Relaxed structures: F-43m InSb(110) on P212121 GeF2(011)

3 cells of InSb(110) on 2 of GeF2(011), with [1-10] along [100]; the film is strained by −3.6% and −4.5% in the plane and +3.3% along its normal. The learned potential PET-MAD placed the film on the substrate, for up to three pairs of terminations. DFT then relaxed up to 6 Å on each side of the interface, with the rest of the substrate held and the rest of the film rigid, and the same atoms of each slab alone.

The interface (80 F, 40 Ge, 30 In and 30 Sb atoms), relaxed in r2SCAN+rVV10:
180
Lattice="4.4102 0 0 0 18.8833 0 0 0 60.48" pbc="T T F"
F 0.352 3.98 7.897
Ge 1.313 5.535 7.861
F 0.352 13.422 7.897
Ge 1.313 14.977 7.861
F 1.909 8.499 8.069
F 1.909 17.94 8.069
F 0.213 1.136 8.393
F 0.213 10.577 8.393
Ge 3.218 2.316 8.758
F 4.376 6.393 8.785
Ge 3.218 11.757 8.758
F 4.376 15.834 8.785
Ge 1.007 8.966 9.518
Ge 1.007 18.407 9.518
F 2.07 5.08 9.67
F 2.07 14.521 9.67
F 2.417 0.841 9.932
F 2.417 10.283 9.932
F 4.08 2.845 10.351
F 4.08 12.287 10.351
F 2.612 7.481 10.645
F 2.612 16.923 10.645
Ge 3.391 5.87 10.89
Ge 3.391 15.311 10.89
Ge 1.103 2.68 12
Ge 1.103 12.122 12
F 0.314 1.006 12.276
F 0.314 10.448 12.276
F 1.893 5.616 12.438
F 1.893 15.058 12.438
F 0.178 7.766 12.79
F 0.178 17.207 12.79
F 4.232 3.471 13.062
Ge 3.283 9.053 13.101
F 4.232 12.912 13.062
Ge 3.283 18.495 13.101
F 2.027 2.182 14.139
Ge 1.078 6.041 14.1
F 2.027 11.623 14.139
Ge 1.078 15.482 14.1
F 2.383 7.328 14.411
F 2.383 16.77 14.411
F 4.098 0.055 14.757
F 4.098 9.497 14.757
F 2.517 4.692 14.887
F 2.517 14.134 14.887
Ge 3.332 3.003 15.178
Ge 3.332 12.445 15.178
Ge 1.127 9.347 16.31
Ge 1.127 18.788 16.31
F 0.312 7.657 16.601
F 0.312 17.099 16.601
F 1.893 2.853 16.731
F 1.893 12.295 16.731
F 0.178 5.021 17.077
F 0.178 14.463 17.077
F 4.232 0.726 17.349
F 4.232 10.168 17.349
Ge 3.283 6.309 17.388
Ge 3.283 15.751 17.388
Ge 1.078 3.296 18.387
F 2.027 8.879 18.426
Ge 1.078 12.738 18.387
F 2.027 18.32 18.426
F 2.383 4.584 18.698
F 2.383 14.025 18.698
F 4.098 6.752 19.044
F 4.098 16.194 19.044
F 2.517 1.948 19.174
F 2.517 11.39 19.174
Ge 3.332 0.259 19.465
Ge 3.332 9.7 19.465
Ge 1.127 6.602 20.598
Ge 1.127 16.044 20.598
F 0.312 4.913 20.888
F 0.312 14.354 20.888
F 1.893 0.109 21.019
F 1.893 9.55 21.019
F 0.178 2.277 21.364
F 0.178 11.719 21.364
F 4.232 7.424 21.637
F 4.232 16.865 21.637
Ge 3.283 3.565 21.675
Ge 3.283 13.006 21.675
Ge 1.078 0.552 22.675
F 2.027 6.135 22.713
Ge 1.078 9.994 22.675
F 2.027 15.576 22.713
F 2.375 1.813 22.981
F 2.395 11.268 22.955
F 4.027 4.035 23.308
F 4.128 13.389 23.369
F 2.525 8.608 23.464
F 2.518 18.081 23.511
Ge 3.358 6.935 23.703
Ge 3.262 16.41 23.809
Ge 1.171 3.785 24.841
Ge 1.192 13.111 24.802
F 0.529 11.435 24.951
F 0.369 2.228 25.186
F 1.846 16.246 25.353
F 2.002 6.775 25.468
F 4.165 4.674 25.911
F 0.458 8.811 25.925
Ge 3.367 10.011 26.081
F 4.265 13.684 26.085
F 0.593 18.707 26.839
F 1.892 3.642 26.897
F 2.078 12.498 27.007
Ge 1.274 7.283 27.099
Ge 1.279 16.419 27.206
Ge 3.402 0.591 27.281
F 2.679 8.518 27.349
F 2.824 17.521 27.421
F 4.158 10.795 27.497
F 2.642 14.941 27.51
Ge 3.508 4.079 27.713
F 2.952 5.814 27.944
Ge 3.493 13.247 27.857
F 3.811 0.467 29.097
Sb 1.551 10.13 30.356
Sb 1.562 3.851 30.479
Sb 1.494 16.433 30.473
In 3.704 18.026 30.999
In 3.761 11.573 31.218
In 3.76 5.331 31.285
In 1.581 9.04 32.99
In 1.516 15.266 33.032
Sb 3.742 0.958 33.127
In 1.54 2.65 33.055
Sb 3.786 7.337 33.188
Sb 3.723 13.567 33.152
Sb 1.542 4.083 35.497
In 3.748 5.75 35.498
Sb 1.542 10.377 35.497
In 3.748 12.044 35.498
Sb 1.542 16.672 35.497
In 3.748 18.339 35.498
Sb 3.747 0.935 37.881
In 1.542 2.603 37.881
Sb 3.747 7.23 37.881
In 1.542 8.897 37.881
Sb 3.747 13.524 37.881
In 1.542 15.191 37.881
Sb 1.542 4.083 40.265
In 3.748 5.75 40.265
Sb 1.542 10.377 40.265
In 3.748 12.044 40.265
Sb 1.542 16.672 40.265
In 3.748 18.339 40.265
Sb 3.747 0.935 42.649
In 1.542 2.603 42.649
Sb 3.747 7.23 42.649
In 1.542 8.897 42.649
Sb 3.747 13.524 42.649
In 1.542 15.191 42.649
Sb 1.542 4.083 45.033
In 3.748 5.75 45.033
Sb 1.542 10.377 45.033
In 3.748 12.044 45.033
Sb 1.542 16.672 45.033
In 3.748 18.339 45.033
Sb 3.747 0.935 47.416
In 1.542 2.603 47.417
Sb 3.747 7.23 47.416
In 1.542 8.897 47.417
Sb 3.747 13.524 47.416
In 1.542 15.191 47.417
Sb 1.544 4.134 49.745
Sb 1.544 10.429 49.745
Sb 1.544 16.723 49.745
In 3.75 5.827 49.88
In 3.75 12.121 49.88
In 3.75 18.415 49.88
In 1.539 2.108 51.627
In 1.539 8.402 51.627
In 1.539 14.696 51.627
Sb 3.744 0.686 52.489
Sb 3.744 6.981 52.489
Sb 3.744 13.275 52.489

The strained slab of F-43m InSb(110) alone (30 In and 30 Sb atoms), relaxed in r2SCAN+rVV10:
60
Lattice="4.4102 0 0 0 18.8833 0 0 0 35.84" pbc="T T F"
Sb 1.542 3.8 6.872
Sb 1.542 10.095 6.872
Sb 1.542 16.389 6.872
In 3.747 5.23 7.739
In 3.747 11.525 7.739
In 3.747 17.819 7.739
In 1.544 2.66 9.48
In 1.544 8.954 9.48
In 1.544 15.249 9.48
Sb 3.749 0.963 9.634
Sb 3.749 7.257 9.634
Sb 3.749 13.551 9.634
Sb 1.544 4.046 11.96
In 3.749 5.714 11.961
Sb 1.544 10.341 11.96
In 3.749 12.008 11.961
Sb 1.544 16.635 11.96
In 3.749 18.302 11.961
Sb 3.749 0.899 14.344
In 1.544 2.566 14.345
Sb 3.749 7.194 14.344
In 1.544 8.861 14.345
Sb 3.749 13.488 14.344
In 1.544 15.155 14.345
Sb 1.544 4.046 16.728
In 3.749 5.714 16.728
Sb 1.544 10.341 16.728
In 3.749 12.008 16.728
Sb 1.544 16.635 16.728
In 3.749 18.302 16.728
Sb 3.749 0.899 19.112
In 1.544 2.566 19.112
Sb 3.749 7.194 19.112
In 1.544 8.861 19.112
Sb 3.749 13.488 19.112
In 1.544 15.155 19.112
Sb 1.544 4.046 21.496
In 3.749 5.714 21.496
Sb 1.544 10.341 21.496
In 3.749 12.008 21.496
Sb 1.544 16.635 21.496
In 3.749 18.302 21.496
Sb 3.749 0.899 23.88
In 1.544 2.566 23.88
Sb 3.749 7.194 23.88
In 1.544 8.861 23.88
Sb 3.749 13.488 23.88
In 1.544 15.155 23.88
Sb 1.546 4.098 26.208
Sb 1.546 10.393 26.208
Sb 1.546 16.687 26.208
In 3.752 5.79 26.343
In 3.752 12.085 26.343
In 3.752 18.379 26.343
In 1.541 2.071 28.09
In 1.541 8.366 28.09
In 1.541 14.66 28.09
Sb 3.746 0.65 28.953
Sb 3.746 6.944 28.953
Sb 3.746 13.239 28.953
